Relaxed structures from a DFT study of the aqueous cleavage of the Si-O bond of Si(OH)3-OSi(OH)3 (a cluster model of SiO2) by HF with HCl; 3 further explicit waters, its parts already together

They can include metastable forms and fragments. Learned potentials proposed many of the starting structures.

The reactants' complex (1 Cl, 1 F, 14 H, 10 O and 2 Si atoms, singlet), relaxed in B3LYP-D4 in a continuum of water:
28
pbc="F F F"
O 1.037 -1.65 -0.654
Si 1.35 -0.421 -1.713
O 1.456 -0.969 -3.244
O 2.808 0.199 -1.384
O 0.182 0.703 -1.568
Si -1.274 1.174 -1.021
O -2.463 0.239 -1.625
O -1.29 1.153 0.625
O -1.449 2.71 -1.526
F 2.852 2.106 0.544
Cl -1.79 -2.741 -1.048
O 0.846 -1.25 1.911
O 1.01 1.375 1.979
O -1.716 -1.335 1.723
H 0.166 -2.119 -0.78
H 0.712 -1.454 -3.633
H 2.888 0.9 -0.702
H -2.367 -0.738 -1.508
H -1.577 0.32 1.073
H -2.224 3.217 -1.242
H 2.099 1.844 1.152
H 0.933 1.848 2.825
H 1.046 -1.431 0.93
H -0.172 -1.35 1.97
H 1.019 -0.265 2.049
H 0.134 1.463 1.51
H -2.329 -1.616 2.421
H -1.887 -1.91 0.936

The products' complex (1 Cl, 1 F, 14 H, 10 O and 2 Si atoms, singlet), relaxed in B3LYP-D4 in a continuum of water:
28
pbc="F F F"
O -1.306 2.776 0.367
Si -0.28 2.007 1.366
O -0.226 2.824 2.779
O 1.275 1.971 0.825
O -0.7 0.443 1.573
Si 0.908 -2.52 0.393
O 2.318 -2.088 -0.311
O -0.231 -2.184 -0.718
O 0.628 -1.858 1.837
F 0.969 -4.103 0.659
Cl -2.252 1.393 -2.242
O -2.404 -0.816 -0.052
O 0.205 -0.314 -2.58
O 2.175 0.546 -1.349
H -1.588 2.357 -0.484
H -1.056 3.051 3.225
H 1.79 2.793 0.855
H 3.159 -2.32 0.112
H -1.112 -1.808 -0.431
H 0.222 -0.951 1.852
H 0.018 -1.108 -1.999
H -1.441 0.044 1.043
H -2.552 -0.178 -0.792
H -3.275 -1.161 0.201
H 1.044 0.153 -2.095
H -0.599 0.291 -2.494
H 2.445 -0.316 -0.964
H 1.864 1.079 -0.577

An intermediate (1 Cl, 1 F, 14 H, 10 O and 2 Si atoms, singlet), relaxed in B3LYP-D4 in a continuum of water:
28
pbc="F F F"
O 1.224 -1.903 1.095
Si 1.787 -0.73 0.062
O 2.822 -1.511 -0.941
O 2.643 0.404 0.864
O 0.476 -0.133 -0.615
Si -0.548 0.039 -1.975
O 0.743 0.089 -3.036
O -1.182 1.462 -1.29
O -1.317 -1.436 -1.602
F -1.66 0.231 -3.3
Cl -2.731 -0.393 2.452
O -1.299 -2.358 0.733
O -1.318 1.904 1.176
O 1.067 2.218 2.212
H 1.832 -2.401 1.662
H 3.28 -0.998 -1.623
H 2.13 1.081 1.365
H 0.478 0.194 -3.961
H -1.905 1.87 -1.788
H -2.062 -1.671 -2.175
H -1.773 1.113 1.618
H -0.319 -2.277 0.977
H -1.801 -1.704 1.327
H -1.363 -1.998 -0.249
H 1.363 3.139 2.118
H -0.395 2.01 1.579
H -1.236 1.712 0.15
H 1.065 2.048 3.169

An intermediate (1 Cl, 1 F, 14 H, 10 O and 2 Si atoms, singlet), relaxed in B3LYP-D4 in a continuum of water:
28
pbc="F F F"
O -0.824 2.546 0.328
Si 0.153 1.483 1.048
O 0.174 1.905 2.618
O 1.639 1.53 0.353
O -0.478 -0.055 0.843
Si 0.364 -1.725 1.146
O 1.561 -0.819 1.862
O 0.349 -1.901 -0.524
O -1.001 -2.148 1.983
F 1.152 -3.199 1.39
Cl -2.288 1.682 -2.268
O -2.88 -0.209 0.117
O -0.008 -0.282 -2.487
O 1.977 1.273 -2.358
H -1.254 2.343 -0.54
H 0.739 1.4 3.222
H 2.247 0.85 0.697
H 2.324 -1.312 2.197
H 0.721 -2.734 -0.853
H -1.002 -3.06 2.309
H 0.075 -0.902 -1.677
H -1.484 -0.141 0.56
H -2.895 0.32 -0.718
H -3.113 -1.115 -0.142
H 0.82 0.354 -2.482
H -0.817 0.309 -2.383
H 1.932 1.507 -1.401
H 1.82 2.101 -2.841

An intermediate (1 Cl, 1 F, 14 H, 10 O and 2 Si atoms, singlet), relaxed in B3LYP-D4 in a continuum of water:
28
pbc="F F F"
O -1.392 0.685 2.584
Si -0.833 1.537 1.314
O 0.807 1.346 1.283
O -1.267 3.099 1.49
O -1.448 1.076 -0.114
Si -1.832 -0.29 -0.948
O -0.799 -1.575 -0.731
O -2.882 -0.207 -2.213
O -0.444 0.375 -2.309
F -3.009 -0.841 0.092
Cl -0.741 -2.385 2.406
O 1.84 1.185 -1.177
O 1.816 -1.019 1.762
O 1.925 -1.526 -0.719
H -1.241 -0.291 2.601
H 1.252 1.461 0.4
H -0.944 3.594 2.258
H -0.95 -2.049 0.116
H -2.554 0.181 -3.036
H -0.167 -0.269 -2.981
H 0.949 -1.618 -0.873
H 1.007 -1.556 2.065
H 2.493 1.743 -1.627
H 0.398 0.752 -1.928
H 1.485 -0.061 1.697
H 1.968 -1.297 0.773
H 2.347 -2.332 -1.057
H 2.216 0.279 -1.128

An intermediate (1 Cl, 1 F, 14 H, 10 O and 2 Si atoms, singlet), relaxed in B3LYP-D4 in a continuum of water:
28
pbc="F F F"
O -0.561 -1.886 -1.652
Si -0.993 -2.039 -0.091
O -0.459 -3.443 0.522
O -2.593 -2.024 0.17
O -0.354 -0.716 0.745
Si 1.408 -0.159 0.909
O 1.051 0.255 2.465
O 1.833 -1.687 0.449
O 1.039 0.999 -0.318
F 2.978 0.43 0.951
Cl -3.817 0.68 -0.771
O -1.983 0.899 1.706
O -0.942 0.848 -1.928
O 2.64 2.679 -1.301
H -0.652 -0.981 -2.025
H 0.506 -3.501 0.619
H -3.105 -1.246 -0.162
H 1.768 0.7 2.941
H 2.778 -1.844 0.308
H 0.203 0.981 -0.914
H 2.99 3.298 -0.639
H -2.425 0.572 2.507
H -2.69 0.954 1.013
H -1.051 -0.055 1.205
H -1.878 0.943 -1.614
H -0.853 1.411 -2.713
H 1.739 1.673 -0.687
H 3.424 2.261 -1.695
